Relaxed structures from a DFT study of these cases:
- an O vacancy with added S near the interface of amorphous HfO2 on amorphous In3GaZn2O8
- an O vacancy near the interface of amorphous HfO2 on amorphous In3GaZn2O8

They can include metastable forms and reference structures, such as a clean host or a free molecule. Learned potentials proposed many of the starting structures, and made any amorphous part.

A periodic cell (Ga10Hf40In30O159SZn20, charge +3, net moment 1 μB), relaxed in r2SCAN:
260
Lattice="11 0 0 0 11 0 0 0 26.6804" pbc="T T T"
In 1.737 9.241 0.297
O 4.378 5.719 0.352
O 5.081 10.988 0.526
Ga 0.839 4.071 0.749
O 3.487 8.243 0.741
O 10.504 5.37 0.913
In 9.629 1.822 0.968
Zn 5.07 1.86 1.079
O 0.43 7.756 1.135
O 7.001 5.291 1.438
Zn 6.923 7.392 1.444
O 7.44 9.639 1.486
O 8.872 7.331 1.604
In 9.632 9.383 1.815
O 0.569 2.605 1.913
O 0.712 10.183 1.935
In 1.859 0.937 2.03
O 1.944 5.029 1.999
In 4.854 9.493 1.976
In 3.661 6.485 2.121
Zn 7.232 0.409 2.271
In 8.88 5.246 2.337
O 3.551 2.156 2.381
Ga 0.748 6.441 2.421
O 9.242 0.394 2.492
O 6.387 2.256 2.545
Zn 5.915 4.11 2.463
O 9.119 3.182 2.773
O 5.388 7.594 2.757
O 3.132 10.399 2.969
Zn 3.017 3.769 3.301
O 2.13 7.302 3.339
O 4.585 5.003 3.495
O 5.801 10.695 3.53
O 10.523 5.881 3.668
Zn 4.298 0.89 3.766
In 1.569 9.219 3.762
In 10.968 3.416 3.947
O 10.299 9.082 3.92
Zn 7.728 2.417 3.983
O 0.672 1.295 4.236
O 7.908 5.615 4.241
In 9.952 0.121 4.532
In 5.796 6.583 4.628
In 9.255 7.367 4.651
O 1.842 3.864 4.826
O 7.302 8.091 4.84
O 8.021 0.697 4.957
In 6.651 9.934 5.296
O 3.519 1.405 5.398
O 9.818 3.734 5.646
O 7.09 3.086 5.714
O 3.901 6.92 5.733
O 1.86 9.189 5.836
Ga 8.086 4.657 5.862
In 2.629 5.296 6.122
In 1.553 1.344 6.158
O 6.322 5.518 6.33
O 4.746 9.721 6.347
O 10.718 0.093 6.537
O 9.885 7.92 6.55
Ga 3.396 8.452 6.591
Ga 4.264 0.456 6.789
Zn 5.476 3.58 6.789
In 7.643 1.386 7.002
Zn 0.278 9.198 6.967
O 7.506 10.302 7.149
O 5.565 1.579 7.375
O 3.776 4.191 7.416
O 1.047 5.638 7.39
O 8.768 5.287 7.539
In 10.664 4.068 7.574
O 2.731 0.444 7.791
O 0.863 2.344 7.925
Ga 9.09 7.09 7.937
O 9.117 2.343 8.099
Zn 6.293 6.185 8.075
O 2.964 8.089 8.417
In 10.387 0.613 8.583
O 6.27 4.111 8.697
O 7.5 7.607 8.747
Zn 1.382 6.736 8.949
O 0.585 9.78 8.879
In 7.022 9.748 9.061
Zn 2.23 2.042 9.249
O 10.379 7.112 9.259
Zn 5.407 1.367 9.381
In 8.114 3.723 9.402
In 4.293 4.521 9.432
In 2.696 9.992 9.362
O 7.229 0.908 9.529
O 4.853 10.419 9.575
O 10.167 4.424 9.719
O 5.278 6.453 9.738
O 9.129 10.048 9.703
O 4.021 2.539 9.89
O 2.641 5.642 10.193
Ga 10.544 8.851 10.272
O 2.382 0.581 10.637
O 10.496 1.178 10.613
In 3.678 7.41 10.654
Ga 9.834 6.058 10.801
O 1.244 7.851 10.793
O 8.001 5.375 11.024
In 6.959 7.159 11.008
In 8.48 0.586 11.149
O 6.543 9.151 11.11
O 1.628 3.001 11.243
O 8.399 2.764 11.296
In 10.576 3.13 11.346
O 9.164 7.759 11.353
Ga 5.06 10.201 11.529
O 3.436 9.2 11.626
Zn 0.896 0.37 11.79
In 3.549 1.987 11.918
In 2.022 4.848 12.075
O 10.874 9.777 12.106
O 5.391 0.958 12.197
O 4 4.078 12.207
O 10.772 5.242 12.227
O 5.16 6.87 12.437
Zn 7.733 4.106 12.488
In 1.38 8.4 12.805
O 7.98 10.702 12.947
In 9.116 8.883 13.127
Ga 4.924 5.234 13.237
O 10.199 1.915 13.252
O 2.282 0.939 13.391
O 2.191 6.457 13.465
O 5.151 9.973 13.678
O 6.469 4.396 13.797
S 8.834 2.498 13.913
O 7.59 7.703 13.885
O 10.669 7.655 13.944
Zn 5.736 8.139 13.868
O 1.103 3.891 14.028
Hf 6.433 0.452 14.201
Hf 0.159 5.751 14.322
Zn 3.316 10.434 14.282
Hf 1.1 2.03 14.714
O 2.326 8.755 14.691
O 5.171 1.97 15.018
O 4.247 5.294 14.992
O 9.49 5.354 15.336
O 0.642 10.833 15.337
Zn 7.957 6.65 15.397
Hf 3.111 6.983 15.4
O 8.06 0.141 15.509
Zn 9.889 0.207 15.642
Hf 5.724 3.917 15.739
O 4.897 7.974 15.651
O 10.428 2.181 15.863
O 1.351 6.039 15.992
O 2.404 2.378 16.16
O 5.834 10.842 16.216
O 7.421 2.74 16.338
O 3.149 10.748 16.257
O 6.79 5.453 16.439
Hf 9.236 3.715 16.537
Hf 1.517 9.693 16.739
Hf 4.351 1.243 16.835
O 7.661 7.931 16.986
Hf 5.814 8.943 17.17
O 4.611 3.406 17.317
O 2.581 7.859 17.345
Hf 7.685 0.88 17.373
O 10.793 8.188 17.385
O 0.123 4.162 17.561
O 9.523 10.692 17.631
Hf 1.995 3.311 17.892
Hf 0.869 6.536 17.938
O 8.689 4.737 18.143
O 5.897 1.283 18.349
O 9.164 2.096 18.274
Hf 9.044 8.767 18.33
Hf 7.061 6.037 18.371
O 5.369 7.412 18.451
O 4.518 9.886 18.528
O 7.246 10.036 18.513
O 1.3 10.67 18.471
O 3.322 1.869 18.656
O 2.253 5.113 18.802
O 0.844 2.154 19.084
Hf 10.475 0.57 19.27
O 5.985 4.797 19.331
Hf 5.205 3.009 19.487
Hf 10.08 3.697 19.469
O 8.376 7.197 19.489
Hf 3.709 8.148 19.479
O 10.725 5.859 19.562
O 1.548 7.654 19.72
O 10.048 9.477 19.96
Hf 2.506 0.67 20.117
Hf 5.898 10.707 20.06
O 6.803 2.428 20.51
O 4.502 1.03 20.732
O 9.827 1.95 20.716
O 8.691 4.511 20.687
O 3.657 6.555 20.729
O 2.712 9.697 20.744
Hf 1.57 5.716 20.767
O 5.085 9.031 20.932
O 0.63 0.175 21.01
O 0.491 3.97 21.072
O 4.273 3.694 21.172
Hf 9.311 6.339 21.185
Hf 0.705 9.065 21.227
O 7.35 10.64 21.374
O 2.287 1.915 21.73
O 0.142 6.968 21.894
Hf 7.513 3.458 22.002
Hf 0.3 2.11 22.145
O 8.048 7.609 22.1
Hf 4.439 5.485 22.305
O 6.445 5.182 22.396
O 2.281 5.613 22.625
Hf 4.151 2.14 22.687
Hf 3.907 9.126 22.652
Hf 8.216 9.524 22.685
O 1.969 8.558 22.838
O 10.238 9.395 22.788
O 4.206 0.026 23.128
O 8.897 5.353 23.069
O 6.206 2.341 23.244
O 8.933 2.593 23.272
O 4.822 7.367 23.301
O 0.609 0.656 23.742
O 4.06 4.026 23.666
O 0.465 3.239 23.836
Hf 7.288 6.577 23.828
Hf 1.37 6.873 23.903
O 7.292 8.634 24.277
O 8.631 10.91 24.261
O 3.219 1.816 24.576
Hf 9.747 4.191 24.561
Hf 7.532 1.69 24.691
Hf 10.515 10.231 24.722
O 6.144 0.176 24.932
O 10.946 5.894 24.928
O 3.757 9.184 24.871
O 5.771 5.78 25
O 2.819 6.296 25.104
Hf 4.137 0.107 25.29
Hf 1.19 1.87 25.302
O 0.602 8.491 25.259
O 8.05 3.504 25.475
O 8.425 6.24 25.497
Hf 3.873 4.294 25.637
Hf 4.513 7.368 25.624
Hf 7.295 9.882 26.098
O 10.853 0.538 26.223
O 10.604 3.098 26.202
O 9.3 9.132 26.228
O 2.178 3.489 26.301
Zn 6.774 4.67 26.317
O 5.318 3.122 26.351
Hf 10.04 7.099 26.382
O 2.393 0.294 26.527
O 6.064 8.277 26.57
O 7.935 0.958 26.654

A periodic cell (Ga10Hf40In30O159SZn20, charge +2), relaxed in r2SCAN:
260
Lattice="11 0 0 0 11 0 0 0 26.6804" pbc="T T T"
O 4.37 5.722 0.348
In 1.728 9.242 0.286
O 5.076 10.989 0.518
Ga 0.835 4.072 0.744
O 3.477 8.244 0.736
O 10.502 5.375 0.915
In 9.623 1.824 0.963
Zn 5.074 1.86 1.075
O 0.416 7.763 1.132
O 7 5.29 1.438
Zn 6.916 7.389 1.441
O 7.433 9.643 1.487
O 8.864 7.33 1.605
In 9.625 9.382 1.81
O 0.571 2.604 1.911
O 0.705 10.188 1.924
In 1.863 0.938 2.012
O 1.941 5.032 1.99
In 4.854 9.491 1.965
In 3.656 6.487 2.119
Zn 7.23 0.41 2.278
In 8.879 5.242 2.338
O 3.555 2.154 2.379
Ga 0.739 6.44 2.413
O 9.239 0.393 2.487
O 6.393 2.256 2.542
Zn 5.917 4.107 2.46
O 9.122 3.178 2.771
O 5.382 7.593 2.756
O 3.128 10.398 2.952
Zn 3.018 3.771 3.292
O 2.121 7.31 3.322
O 4.587 5 3.485
O 5.792 10.694 3.524
O 10.519 5.882 3.666
In 1.559 9.224 3.744
Zn 4.283 0.881 3.771
O 10.29 9.078 3.912
Zn 7.731 2.417 3.988
In 10.977 3.399 3.952
O 0.673 1.28 4.24
O 7.904 5.598 4.241
In 9.946 0.114 4.529
In 5.791 6.571 4.63
In 9.252 7.358 4.65
O 1.847 3.879 4.809
O 7.3 8.081 4.818
O 8.013 0.685 4.95
In 6.646 9.921 5.286
O 3.502 1.383 5.406
O 9.817 3.701 5.643
O 7.095 3.07 5.724
O 3.884 6.904 5.705
O 1.856 9.206 5.815
Ga 8.087 4.644 5.864
In 2.637 5.269 6.147
In 1.542 1.271 6.175
O 6.322 5.509 6.332
O 4.742 9.701 6.317
O 10.695 0.072 6.537
O 9.894 7.901 6.546
Ga 3.385 8.439 6.566
Ga 4.26 0.428 6.789
Zn 5.486 3.562 6.81
In 7.651 1.355 7.006
Zn 0.279 9.184 6.962
O 7.507 10.269 7.139
O 5.57 1.548 7.357
O 3.796 4.187 7.445
O 1.047 5.601 7.402
O 8.783 5.272 7.522
In 10.658 4.031 7.579
O 2.737 0.391 7.801
O 0.865 2.303 7.928
Ga 9.118 7.059 7.94
O 9.122 2.307 8.106
Zn 6.318 6.151 8.091
O 2.96 8.064 8.374
In 10.392 0.59 8.607
O 6.29 4.091 8.702
O 7.529 7.577 8.749
Zn 1.419 6.723 8.949
O 0.58 9.767 8.86
In 7.043 9.708 9.06
Zn 2.231 2.006 9.26
O 10.408 7.082 9.261
Zn 5.415 1.306 9.361
In 2.696 9.925 9.384
O 7.239 0.866 9.515
In 8.105 3.65 9.454
In 4.319 4.489 9.478
O 4.874 10.365 9.57
O 10.155 4.374 9.706
O 9.14 10.025 9.714
O 5.306 6.431 9.753
O 4.044 2.486 9.862
O 2.667 5.649 10.191
Ga 10.557 8.829 10.271
O 2.398 0.531 10.638
O 10.524 1.124 10.659
In 3.724 7.37 10.722
Ga 9.858 6.019 10.794
O 1.29 7.923 10.76
O 8.037 5.333 11.048
In 6.994 7.118 11.021
O 6.585 9.122 11.122
In 8.481 0.565 11.163
O 1.676 2.98 11.182
O 8.405 2.691 11.309
In 10.612 3.094 11.327
O 9.183 7.73 11.351
Ga 5.091 10.161 11.525
O 3.479 9.175 11.634
Zn 0.935 0.319 11.823
In 3.564 1.961 11.892
O 4.075 4.067 12.111
In 2.076 4.818 12.078
O 10.935 5.274 12.132
O 10.869 9.751 12.142
O 5.398 0.921 12.211
O 5.206 6.832 12.449
Zn 7.791 4.03 12.542
In 1.337 8.321 12.821
O 7.986 10.724 12.977
In 9.12 8.861 13.129
Ga 4.945 5.185 13.241
O 2.324 0.904 13.38
O 10.358 2.194 13.366
O 2.252 6.461 13.445
O 5.144 9.919 13.687
O 6.457 4.322 13.804
O 10.644 7.539 13.905
O 7.597 7.727 13.931
Zn 5.731 8.087 13.903
S 9.489 3.475 13.999
O 1.36 3.908 14.015
Hf 6.379 0.429 14.191
Hf 0.106 5.621 14.317
Zn 3.306 10.37 14.273
Hf 1.204 2.05 14.713
O 2.282 8.73 14.709
O 5.203 1.956 15.038
O 4.252 5.275 14.981
O 0.607 10.792 15.284
O 8.07 0.493 15.421
Hf 3.09 6.935 15.386
Zn 8.003 6.706 15.462
Zn 9.902 0.397 15.585
O 9.545 5.54 15.62
O 4.862 7.965 15.667
Hf 5.781 3.93 15.767
O 10.685 2.198 16.041
O 1.349 5.987 15.977
O 2.518 2.393 16.172
O 3.143 10.741 16.241
O 5.878 10.809 16.208
O 7.425 2.833 16.462
O 6.733 5.538 16.452
Hf 9.316 3.678 16.571
Hf 1.484 9.681 16.696
Hf 4.343 1.243 16.831
O 7.642 7.987 16.995
Hf 5.786 8.935 17.177
O 4.649 3.415 17.341
O 2.546 7.836 17.347
Hf 7.671 0.924 17.36
O 10.783 8.199 17.384
O 0.132 4.237 17.633
O 9.487 10.712 17.579
Hf 1.982 3.316 17.881
Hf 0.827 6.513 17.906
O 8.667 4.731 18.175
O 5.877 1.281 18.344
O 9.188 2.108 18.272
Hf 9.031 8.796 18.32
Hf 7.066 6.029 18.385
O 1.284 10.686 18.438
O 5.349 7.419 18.472
O 4.49 9.9 18.526
O 7.235 10.059 18.534
O 3.318 1.889 18.656
O 2.251 5.114 18.811
O 0.85 2.168 19.097
Hf 10.475 0.583 19.228
O 5.984 4.814 19.378
Hf 5.198 3.02 19.467
Hf 10.064 3.718 19.495
O 8.374 7.221 19.49
Hf 3.676 8.153 19.456
O 10.709 5.875 19.589
O 1.518 7.662 19.723
O 10.037 9.513 19.946
Hf 2.495 0.678 20.097
Hf 5.889 10.715 20.054
O 6.8 2.42 20.495
O 4.489 1.041 20.728
O 9.819 1.951 20.71
O 8.684 4.528 20.723
O 3.636 6.577 20.734
O 2.695 9.704 20.733
Hf 1.556 5.732 20.755
O 5.069 9.042 20.926
O 0.624 0.186 20.991
O 0.481 3.979 21.087
O 4.269 3.698 21.17
Hf 9.299 6.364 21.188
Hf 0.693 9.077 21.211
O 7.316 10.66 21.402
O 2.279 1.919 21.722
O 0.126 6.985 21.91
Hf 7.482 3.455 21.989
Hf 0.295 2.111 22.125
O 8.019 7.625 22.1
Hf 4.426 5.488 22.288
O 6.433 5.187 22.405
O 2.269 5.621 22.62
Hf 3.897 9.128 22.634
Hf 4.136 2.143 22.673
Hf 8.194 9.537 22.689
O 1.957 8.569 22.832
O 10.218 9.41 22.78
O 4.194 0.027 23.122
O 8.891 5.388 23.089
O 6.187 2.344 23.244
O 8.905 2.608 23.266
O 4.814 7.372 23.3
O 0.602 0.657 23.734
O 4.046 4.033 23.659
O 0.444 3.235 23.831
Hf 7.274 6.586 23.827
Hf 1.356 6.881 23.89
O 7.28 8.643 24.286
O 8.62 10.923 24.265
O 3.206 1.818 24.567
Hf 9.735 4.196 24.551
Hf 7.518 1.7 24.689
Hf 10.505 10.237 24.711
O 6.134 0.182 24.927
O 10.936 5.899 24.929
O 3.745 9.189 24.868
O 5.76 5.784 25.001
O 2.807 6.305 25.1
Hf 4.127 0.111 25.278
Hf 1.178 1.877 25.291
O 0.589 8.497 25.253
O 8.046 3.508 25.481
O 8.404 6.254 25.512
Hf 3.868 4.3 25.63
Hf 4.5 7.373 25.616
Hf 7.282 9.89 26.099
O 10.844 0.547 26.214
O 10.597 3.107 26.202
O 9.29 9.138 26.227
O 5.312 3.123 26.343
O 2.172 3.492 26.293
Zn 6.769 4.68 26.313
Hf 10.027 7.102 26.378
O 2.385 0.296 26.521
O 6.048 8.284 26.576
O 7.923 0.964 26.654

A periodic cell (Ga10Hf40In30O159SZn20, charge +2), relaxed in r2SCAN:
260
Lattice="11 0 0 0 11 0 0 0 26.6804" pbc="T T T"
O 4.39 5.703 0.347
In 1.75 9.233 0.289
O 5.107 10.968 0.511
Ga 0.852 4.068 0.741
O 3.495 8.228 0.741
O 10.524 5.372 0.918
In 9.644 1.816 0.968
Zn 5.119 1.847 1.056
O 0.44 7.758 1.138
Zn 6.943 7.385 1.443
O 7.018 5.282 1.452
O 7.457 9.631 1.489
O 8.889 7.33 1.601
In 9.649 9.377 1.827
O 0.597 2.594 1.903
O 0.733 10.175 1.933
In 1.881 0.924 2.025
O 1.966 5.02 1.986
In 4.876 9.476 1.965
In 3.69 6.468 2.122
Zn 7.26 0.394 2.28
O 3.586 2.135 2.345
In 8.907 5.252 2.342
Ga 0.771 6.434 2.412
O 9.268 0.389 2.501
O 6.411 2.24 2.543
Zn 5.952 4.096 2.491
O 9.147 3.179 2.748
O 5.411 7.581 2.762
O 3.157 10.383 2.953
Zn 3.045 3.744 3.258
O 2.159 7.286 3.332
O 4.606 4.986 3.502
O 5.826 10.677 3.519
Zn 4.329 0.879 3.743
O 10.557 5.882 3.67
In 1.597 9.205 3.757
In 10.99 3.39 3.937
O 10.33 9.073 3.924
Zn 7.791 2.381 3.962
O 0.705 1.276 4.244
O 7.953 5.61 4.236
In 9.994 0.103 4.559
In 5.839 6.582 4.638
In 9.312 7.354 4.692
O 1.872 3.815 4.779
O 7.356 8.086 4.816
O 8.059 0.673 4.961
In 6.684 9.919 5.281
O 3.56 1.384 5.374
O 9.855 3.708 5.635
O 7.144 3.063 5.665
O 3.94 6.901 5.737
Ga 8.144 4.638 5.849
O 1.892 9.125 5.818
In 2.647 5.275 6.045
In 1.611 1.396 6.171
O 6.386 5.499 6.311
O 4.784 9.685 6.327
O 10.787 0.087 6.555
Zn 5.515 3.534 6.62
O 9.953 7.959 6.576
Ga 3.428 8.433 6.595
Ga 4.277 0.415 6.772
In 7.635 1.371 7.019
Zn 0.371 9.213 7.005
O 7.513 10.283 7.135
O 3.828 4.092 7.225
O 1.01 5.627 7.236
O 5.562 1.56 7.346
O 8.845 5.32 7.503
In 10.663 4.048 7.611
O 2.726 0.351 7.725
O 0.918 2.364 7.941
O 9.149 2.345 8.03
Ga 9.207 7.085 7.961
Zn 6.502 6.111 8.083
O 2.954 8.112 8.423
In 10.409 0.635 8.557
O 6.407 4.04 8.601
O 7.604 7.596 8.74
Zn 1.454 6.666 8.799
O 0.602 9.721 8.955
In 6.987 9.709 9.028
In 4.434 4.451 9.208
O 10.523 7.095 9.313
Zn 5.383 1.363 9.37
In 2.734 10.067 9.393
O 7.235 0.956 9.458
Zn 2.065 2.238 9.477
In 8.177 3.574 9.49
O 4.895 10.42 9.538
O 9.065 10.047 9.635
O 5.376 6.41 9.698
O 10.186 4.348 9.801
O 2.756 5.471 9.755
O 4.015 2.56 9.903
Ga 10.365 8.829 10.175
O 10.406 1.214 10.527
In 3.715 7.343 10.517
O 2.352 0.652 10.69
Ga 9.798 5.909 10.848
O 7.945 5.291 11.046
In 8.411 0.572 11.118
In 6.935 7.104 11.064
O 1.613 7.166 11.101
O 6.577 9.147 11.106
O 1.549 3.089 11.284
O 9.117 7.647 11.286
O 8.385 2.7 11.376
O 3.407 9.204 11.453
Ga 5.061 10.188 11.536
Zn 0.768 0.254 11.634
In 1.926 5.088 11.69
In 10.517 2.98 11.795
In 3.59 2.069 11.948
O 10.988 9.485 11.864
O 5.465 0.969 12.12
O 3.778 4.183 12.29
O 10.768 5.18 12.323
O 5.021 6.921 12.41
Zn 7.436 3.952 12.474
In 1.434 8.258 12.835
O 8.317 10.677 13
O 0.024 1.238 13.108
In 9.168 8.717 13.079
Ga 4.686 5.342 13.319
O 2.791 1.019 13.598
O 5.217 9.964 13.577
O 2.167 6.31 13.683
O 6.296 4.61 13.778
O 7.559 7.629 13.809
Zn 5.724 8.127 13.846
O 7.483 2.29 13.859
O 10.692 7.591 13.953
Hf 6.415 0.574 14.239
S 8.994 2.887 14.231
Zn 9.659 0.534 14.391
O 0.62 3.631 14.395
Hf 0.209 5.619 14.428
Zn 3.484 10.324 14.389
Hf 1.311 1.758 14.656
O 2.228 8.814 14.723
O 5.083 1.98 15.068
O 4.245 5.359 15.169
Zn 7.998 6.697 15.38
O 8.081 0.236 15.47
Hf 3.057 6.995 15.494
O 0.35 0.15 15.551
O 9.594 5.583 15.625
O 4.833 8.061 15.614
Hf 5.748 3.871 15.69
O 1.381 5.965 16.139
O 2.429 2.403 16.234
O 5.79 10.848 16.191
O 3.02 10.798 16.287
O 7.02 5.303 16.44
O 7.31 2.725 16.539
Hf 8.993 3.917 16.684
Hf 1.317 9.808 16.713
Hf 4.301 1.272 16.88
O 7.581 7.919 16.983
Hf 5.755 8.983 17.161
Hf 7.726 0.856 17.34
O 4.667 3.422 17.332
O 2.499 7.947 17.387
O 10.735 8.257 17.365
O 10.973 3.967 17.51
O 9.446 10.674 17.739
Hf 1.9 3.333 17.89
Hf 0.832 6.655 17.968
O 9.232 2.111 18.166
Hf 8.969 8.789 18.344
O 5.876 1.251 18.377
O 8.59 4.763 18.368
Hf 6.966 6.09 18.367
O 5.267 7.414 18.398
O 4.463 9.917 18.521
O 7.172 9.996 18.506
O 1.254 10.676 18.499
O 3.298 1.941 18.694
O 2.151 5.128 18.806
O 0.839 2.135 19.144
Hf 10.443 0.554 19.271
O 5.921 4.859 19.377
Hf 5.194 3.029 19.451
Hf 10.066 3.667 19.502
O 10.69 5.865 19.547
O 8.279 7.199 19.506
Hf 3.64 8.191 19.464
O 1.502 7.684 19.75
O 10.015 9.413 19.995
Hf 5.867 10.73 20.043
Hf 2.469 0.709 20.127
O 6.799 2.461 20.491
O 4.474 1.045 20.743
O 9.774 1.937 20.704
O 3.611 6.577 20.709
O 8.751 4.488 20.804
Hf 1.531 5.719 20.768
O 2.676 9.724 20.756
O 5.049 9.04 20.912
O 0.586 0.176 21.032
O 0.482 3.958 21.08
O 4.255 3.692 21.163
Hf 9.276 6.359 21.18
Hf 0.673 9.078 21.25
O 7.329 10.649 21.361
O 2.255 1.913 21.76
O 0.111 6.961 21.902
Hf 7.475 3.459 22.006
Hf 0.258 2.102 22.149
O 8.019 7.631 22.109
Hf 4.426 5.489 22.259
O 6.435 5.197 22.395
O 2.272 5.614 22.62
Hf 3.892 9.125 22.639
Hf 4.135 2.146 22.674
Hf 8.193 9.544 22.686
O 1.957 8.55 22.845
O 10.215 9.396 22.812
O 4.196 0.023 23.128
O 8.889 5.41 23.118
O 6.191 2.336 23.252
O 8.926 2.604 23.269
O 4.807 7.366 23.292
O 4.059 4.042 23.648
O 0.592 0.658 23.749
O 0.458 3.237 23.834
Hf 7.28 6.593 23.837
Hf 1.366 6.865 23.905
O 7.274 8.655 24.284
O 8.624 10.93 24.264
O 3.22 1.823 24.573
Hf 9.746 4.194 24.553
Hf 7.522 1.704 24.703
Hf 10.501 10.232 24.735
O 6.144 0.183 24.927
O 10.941 5.893 24.938
O 3.756 9.182 24.872
O 5.77 5.78 25.002
O 2.815 6.297 25.11
Hf 4.138 0.107 25.277
Hf 1.191 1.873 25.299
O 0.597 8.492 25.262
O 8.056 3.517 25.478
O 8.402 6.277 25.532
Hf 3.892 4.284 25.621
Hf 4.51 7.364 25.619
Hf 7.284 9.888 26.106
O 10.86 0.542 26.232
O 10.609 3.102 26.201
O 9.297 9.142 26.231
O 5.344 3.102 26.316
O 2.187 3.493 26.286
Zn 6.784 4.69 26.324
Hf 10.039 7.105 26.386
O 2.402 0.288 26.519
O 6.06 8.273 26.582
O 7.932 0.964 26.662
